Relaxed structures from a DFT study of SiFI2 adsorbed on Si-terminated tetragonal WSi2(112)

They can include metastable forms and reference structures, such as a clean host or a free molecule. Learned potentials proposed many of the starting structures, and made any amorphous part.

A slab (FI2Si61W24), relaxed in rev-vdW-DF2 with the first 48 atoms held:
88
Lattice="12.8777 0 0 -3.2607 9.6582 0 0 0 25" pbc="T T F"
Si 3.079 3.092 6
Si 9.518 3.092 6
Si -0.154 6.311 6
Si 6.285 6.311 6
Si 3.051 9.531 6
Si 9.49 9.531 6
Si 5.51 2.3 6.67
Si 11.949 2.3 6.67
Si 2.276 5.519 6.67
Si 8.715 5.519 6.67
Si -0.957 8.739 6.67
Si 5.482 8.739 6.67
W 1.479 1.485 7.322
W 7.918 1.485 7.322
W 4.685 4.705 7.322
W 11.124 4.705 7.322
W 1.451 7.924 7.322
W 7.89 7.924 7.322
Si 3.887 0.671 7.973
Si 10.326 0.671 7.973
Si 0.654 3.89 7.973
Si 7.093 3.89 7.973
Si 3.86 7.109 7.973
Si 10.299 7.109 7.973
Si 3.085 3.098 8.643
Si 9.524 3.098 8.643
Si -0.148 6.317 8.643
Si 6.29 6.317 8.643
Si 3.057 9.537 8.643
Si 9.496 9.537 8.643
W 5.493 2.283 9.294
W 11.932 2.283 9.294
W 2.26 5.503 9.294
W 8.699 5.503 9.294
W -0.973 8.722 9.294
W 5.465 8.722 9.294
Si 1.462 1.468 9.946
Si 7.901 1.468 9.946
Si 4.668 4.688 9.946
Si 11.107 4.688 9.946
Si 1.435 7.907 9.946
Si 7.874 7.907 9.946
Si 3.893 0.676 10.616
Si 10.332 0.676 10.616
Si 0.66 3.896 10.616
Si 7.099 3.896 10.616
Si 3.866 7.115 10.616
Si 10.304 7.115 10.616
W 3.082 3.093 11.277
W 9.493 3.09 11.285
W -0.158 6.31 11.276
W 6.287 6.292 11.311
W 3.048 9.529 11.28
W 9.48 9.53 11.269
Si 5.521 2.272 11.851
Si 11.929 2.313 11.889
Si 2.266 5.517 11.883
Si 8.742 5.496 11.872
Si -0.959 8.742 11.869
Si 5.472 8.728 11.89
Si 1.429 1.459 12.731
Si 4.641 4.705 12.731
Si 1.413 7.909 12.739
Si 7.864 7.953 12.672
Si 7.886 1.46 12.766
Si 11.095 4.711 12.805
W 3.901 0.692 13.173
W 10.361 0.685 13.172
W 0.67 3.93 13.179
W 3.89 7.142 13.192
W 10.341 7.176 13.165
W 7.141 3.897 13.295
Si 2.945 3.095 13.871
Si 9.601 3.084 13.86
Si -0.209 6.319 13.899
Si 6.184 6.302 13.925
Si 2.977 9.54 13.906
Si 9.465 9.534 13.885
Si 5.197 2.598 14.342
Si 12.045 2.307 14.43
Si 2.151 5.779 14.397
Si 8.515 6.023 14.364
Si -0.982 8.88 14.373
Si 5.33 9.038 14.401
Si 7.474 3.497 15.692
F 8.216 2.256 16.429
I 5.162 2.963 17.033
I 8.477 5.437 17.139

A slab (FI2Si61W24), relaxed in rev-vdW-DF2 with the first 48 atoms held:
88
Lattice="12.8777 0 0 -3.2607 9.6582 0 0 0 25" pbc="T T F"
Si 3.079 3.092 6
Si 9.518 3.092 6
Si -0.154 6.311 6
Si 6.285 6.311 6
Si 3.051 9.531 6
Si 9.49 9.531 6
Si 5.51 2.3 6.67
Si 11.949 2.3 6.67
Si 2.276 5.519 6.67
Si 8.715 5.519 6.67
Si -0.957 8.739 6.67
Si 5.482 8.739 6.67
W 1.479 1.485 7.322
W 7.918 1.485 7.322
W 4.685 4.705 7.322
W 11.124 4.705 7.322
W 1.451 7.924 7.322
W 7.89 7.924 7.322
Si 3.887 0.671 7.973
Si 10.326 0.671 7.973
Si 0.654 3.89 7.973
Si 7.093 3.89 7.973
Si 3.86 7.109 7.973
Si 10.299 7.109 7.973
Si 3.085 3.098 8.643
Si 9.524 3.098 8.643
Si -0.148 6.317 8.643
Si 6.29 6.317 8.643
Si 3.057 9.537 8.643
Si 9.496 9.537 8.643
W 5.493 2.283 9.294
W 11.932 2.283 9.294
W 2.26 5.503 9.294
W 8.699 5.503 9.294
W -0.973 8.722 9.294
W 5.465 8.722 9.294
Si 1.462 1.468 9.946
Si 7.901 1.468 9.946
Si 4.668 4.688 9.946
Si 11.107 4.688 9.946
Si 1.435 7.907 9.946
Si 7.874 7.907 9.946
Si 3.893 0.676 10.616
Si 10.332 0.676 10.616
Si 0.66 3.896 10.616
Si 7.099 3.896 10.616
Si 3.866 7.115 10.616
Si 10.304 7.115 10.616
W 3.086 3.086 11.265
W 9.516 3.089 11.274
W -0.16 6.314 11.269
W 6.284 6.309 11.272
W 3.048 9.528 11.272
W 9.49 9.53 11.277
Si 5.501 2.299 11.88
Si 11.945 2.3 11.866
Si 2.278 5.519 11.874
Si 8.71 5.518 11.876
Si -0.964 8.737 11.877
Si 5.472 8.737 11.877
Si 1.464 1.466 12.773
Si 7.9 1.453 12.765
Si 4.668 4.672 12.764
Si 11.116 4.671 12.77
Si 1.434 7.89 12.755
Si 7.877 7.891 12.76
W 3.911 0.699 13.178
W 10.348 0.698 13.172
W 0.684 3.917 13.151
W 7.124 3.921 13.181
W 3.887 7.139 13.185
W 10.329 7.143 13.185
Si 3.074 3.046 13.893
Si 9.535 3.036 13.891
Si -0.151 6.249 13.895
Si 6.29 6.264 13.888
Si 3.055 9.487 13.888
Si 9.48 9.497 13.889
Si -0.731 2.205 14.438
Si 5.7 2.214 14.382
Si 2.423 5.442 14.364
Si 8.93 5.42 14.371
Si -0.758 8.644 14.376
Si 5.7 8.647 14.37
Si -0.691 2.364 16.773
I 1.649 2.01 17.511
I -1.499 4.607 17.454
F 11.288 1.288 17.566

A slab (FI2Si61W24), relaxed in rev-vdW-DF2 with the first 48 atoms held:
88
Lattice="12.8777 0 0 -3.2607 9.6582 0 0 0 25" pbc="T T F"
Si 3.079 3.092 6
Si 9.518 3.092 6
Si -0.154 6.311 6
Si 6.285 6.311 6
Si 3.051 9.531 6
Si 9.49 9.531 6
Si 5.51 2.3 6.67
Si 11.949 2.3 6.67
Si 2.276 5.519 6.67
Si 8.715 5.519 6.67
Si -0.957 8.739 6.67
Si 5.482 8.739 6.67
W 1.479 1.485 7.322
W 7.918 1.485 7.322
W 4.685 4.705 7.322
W 11.124 4.705 7.322
W 1.451 7.924 7.322
W 7.89 7.924 7.322
Si 3.887 0.671 7.973
Si 10.326 0.671 7.973
Si 0.654 3.89 7.973
Si 7.093 3.89 7.973
Si 3.86 7.109 7.973
Si 10.299 7.109 7.973
Si 3.085 3.098 8.643
Si 9.524 3.098 8.643
Si -0.148 6.317 8.643
Si 6.29 6.317 8.643
Si 3.057 9.537 8.643
Si 9.496 9.537 8.643
W 5.493 2.283 9.294
W 11.932 2.283 9.294
W 2.26 5.503 9.294
W 8.699 5.503 9.294
W -0.973 8.722 9.294
W 5.465 8.722 9.294
Si 1.462 1.468 9.946
Si 7.901 1.468 9.946
Si 4.668 4.688 9.946
Si 11.107 4.688 9.946
Si 1.435 7.907 9.946
Si 7.874 7.907 9.946
Si 3.893 0.676 10.616
Si 10.332 0.676 10.616
Si 0.66 3.896 10.616
Si 7.099 3.896 10.616
Si 3.866 7.115 10.616
Si 10.304 7.115 10.616
W 3.079 3.089 11.273
W 9.514 3.09 11.272
W -0.156 6.311 11.277
W 6.29 6.306 11.265
W 3.046 9.533 11.268
W 9.49 9.528 11.274
Si 5.503 2.297 11.877
Si 11.937 2.301 11.875
Si 2.274 5.517 11.871
Si 8.707 5.518 11.88
Si -0.962 8.736 11.879
Si 5.482 8.739 11.874
Si 1.469 1.453 12.753
Si 7.901 1.452 12.762
Si 4.668 4.686 12.765
Si 11.107 4.674 12.768
Si 1.444 7.891 12.762
Si 7.875 7.89 12.76
W 3.918 0.703 13.184
W 10.355 0.701 13.185
W 0.681 3.92 13.168
W 7.115 3.919 13.175
W 3.888 7.135 13.157
W 10.328 7.14 13.181
Si 3.062 3.048 13.89
Si 9.521 3.049 13.889
Si -0.138 6.252 13.9
Si 6.276 6.259 13.897
Si 3.058 9.473 13.888
Si 9.496 9.479 13.893
Si -0.689 2.199 14.36
Si 5.698 2.214 14.375
Si 8.896 5.44 14.381
Si -0.741 8.638 14.376
Si 5.648 8.649 14.359
Si 2.502 5.402 14.459
Si 2.704 5.108 16.787
I 5.074 5.494 17.415
I 2.072 2.821 17.515
F 1.824 6.138 17.66

A slab (FI2Si61W24), relaxed in rev-vdW-DF2 with the first 48 atoms held:
88
Lattice="12.8777 0 0 -3.2607 9.6582 0 0 0 25" pbc="T T F"
Si 3.079 3.092 6
Si 9.518 3.092 6
Si -0.154 6.311 6
Si 6.285 6.311 6
Si 3.051 9.531 6
Si 9.49 9.531 6
Si 5.51 2.3 6.67
Si 11.949 2.3 6.67
Si 2.276 5.519 6.67
Si 8.715 5.519 6.67
Si -0.957 8.739 6.67
Si 5.482 8.739 6.67
W 1.479 1.485 7.322
W 7.918 1.485 7.322
W 4.685 4.705 7.322
W 11.124 4.705 7.322
W 1.451 7.924 7.322
W 7.89 7.924 7.322
Si 3.887 0.671 7.973
Si 10.326 0.671 7.973
Si 0.654 3.89 7.973
Si 7.093 3.89 7.973
Si 3.86 7.109 7.973
Si 10.299 7.109 7.973
Si 3.085 3.098 8.643
Si 9.524 3.098 8.643
Si -0.148 6.317 8.643
Si 6.29 6.317 8.643
Si 3.057 9.537 8.643
Si 9.496 9.537 8.643
W 5.493 2.283 9.294
W 11.932 2.283 9.294
W 2.26 5.503 9.294
W 8.699 5.503 9.294
W -0.973 8.722 9.294
W 5.465 8.722 9.294
Si 1.462 1.468 9.946
Si 7.901 1.468 9.946
Si 4.668 4.688 9.946
Si 11.107 4.688 9.946
Si 1.435 7.907 9.946
Si 7.874 7.907 9.946
Si 3.893 0.676 10.616
Si 10.332 0.676 10.616
Si 0.66 3.896 10.616
Si 7.099 3.896 10.616
Si 3.866 7.115 10.616
Si 10.304 7.115 10.616
W 3.084 3.086 11.265
W 9.519 3.074 11.265
W -0.161 6.311 11.273
W 6.285 6.314 11.268
W 3.045 9.529 11.27
W 9.485 9.533 11.276
Si 5.501 2.303 11.878
Si 2.277 5.524 11.866
Si 8.715 5.516 11.874
Si -0.965 8.731 11.876
Si 5.479 8.742 11.884
Si 11.926 2.285 11.967
Si 1.495 1.478 12.674
Si 7.899 1.45 12.767
Si 4.671 4.67 12.767
Si 11.118 4.659 12.778
Si 1.433 7.884 12.75
Si 7.874 7.891 12.778
W 3.909 0.703 13.184
W 0.711 3.931 13.156
W 7.122 3.925 13.172
W 3.879 7.143 13.154
W 10.33 7.144 13.186
W 10.322 0.68 13.276
Si 3.089 3.041 13.89
Si 9.505 3.059 13.879
Si -0.151 6.237 13.899
Si 6.283 6.272 13.87
Si 3.055 9.469 13.883
Si 9.494 9.491 13.871
Si 2.487 5.436 14.34
Si 5.761 2.181 14.374
Si 8.931 5.422 14.374
Si -0.706 8.608 14.368
Si 5.621 8.581 14.517
Si -0.366 2.201 14.59
Si 10.803 1.16 15.74
F 11.419 0.048 16.754
I 5.153 8.236 16.971
I 9.406 2.597 17.251

A slab (FI2Si61W24), relaxed in rev-vdW-DF2 with the first 48 atoms held:
88
Lattice="12.8777 0 0 -3.2607 9.6582 0 0 0 25" pbc="T T F"
Si 3.079 3.092 6
Si 9.518 3.092 6
Si -0.154 6.311 6
Si 6.285 6.311 6
Si 3.051 9.531 6
Si 9.49 9.531 6
Si 5.51 2.3 6.67
Si 11.949 2.3 6.67
Si 2.276 5.519 6.67
Si 8.715 5.519 6.67
Si -0.957 8.739 6.67
Si 5.482 8.739 6.67
W 1.479 1.485 7.322
W 7.918 1.485 7.322
W 4.685 4.705 7.322
W 11.124 4.705 7.322
W 1.451 7.924 7.322
W 7.89 7.924 7.322
Si 3.887 0.671 7.973
Si 10.326 0.671 7.973
Si 0.654 3.89 7.973
Si 7.093 3.89 7.973
Si 3.86 7.109 7.973
Si 10.299 7.109 7.973
Si 3.085 3.098 8.643
Si 9.524 3.098 8.643
Si -0.148 6.317 8.643
Si 6.29 6.317 8.643
Si 3.057 9.537 8.643
Si 9.496 9.537 8.643
W 5.493 2.283 9.294
W 11.932 2.283 9.294
W 2.26 5.503 9.294
W 8.699 5.503 9.294
W -0.973 8.722 9.294
W 5.465 8.722 9.294
Si 1.462 1.468 9.946
Si 7.901 1.468 9.946
Si 4.668 4.688 9.946
Si 11.107 4.688 9.946
Si 1.435 7.907 9.946
Si 7.874 7.907 9.946
Si 3.893 0.676 10.616
Si 10.332 0.676 10.616
Si 0.66 3.896 10.616
Si 7.099 3.896 10.616
Si 3.866 7.115 10.616
Si 10.304 7.115 10.616
W 3.074 3.09 11.273
W 9.519 3.091 11.274
W -0.15 6.306 11.265
W 6.282 6.309 11.269
W 3.051 9.528 11.273
W 9.486 9.531 11.269
Si 5.499 2.298 11.876
Si 11.942 2.297 11.876
Si 2.266 5.52 11.879
Si 8.711 5.519 11.872
Si -0.956 8.738 11.874
Si 5.477 8.737 11.876
Si 1.462 1.451 12.759
Si 7.907 1.453 12.758
Si 4.67 4.673 12.757
Si 11.11 4.685 12.759
Si 1.436 7.891 12.768
Si 7.882 7.889 12.766
W 3.916 0.702 13.185
W 10.358 0.703 13.184
W 0.677 3.919 13.18
W 7.116 3.92 13.166
W 3.893 7.141 13.18
W 10.327 7.134 13.165
Si 3.083 3.043 13.89
Si 9.502 3.051 13.893
Si 6.299 6.248 13.894
Si -0.154 6.265 13.886
Si 3.06 9.481 13.892
Si 9.496 9.475 13.89
Si -0.746 2.218 14.373
Si 5.744 2.201 14.366
Si 2.493 5.418 14.378
Si 8.92 5.405 14.45
Si 5.711 8.626 14.37
Si -0.803 8.661 14.361
Si 8.69 5.234 16.793
I 8.84 2.863 17.518
F 9.864 6.009 17.579
I 6.56 6.24 17.588
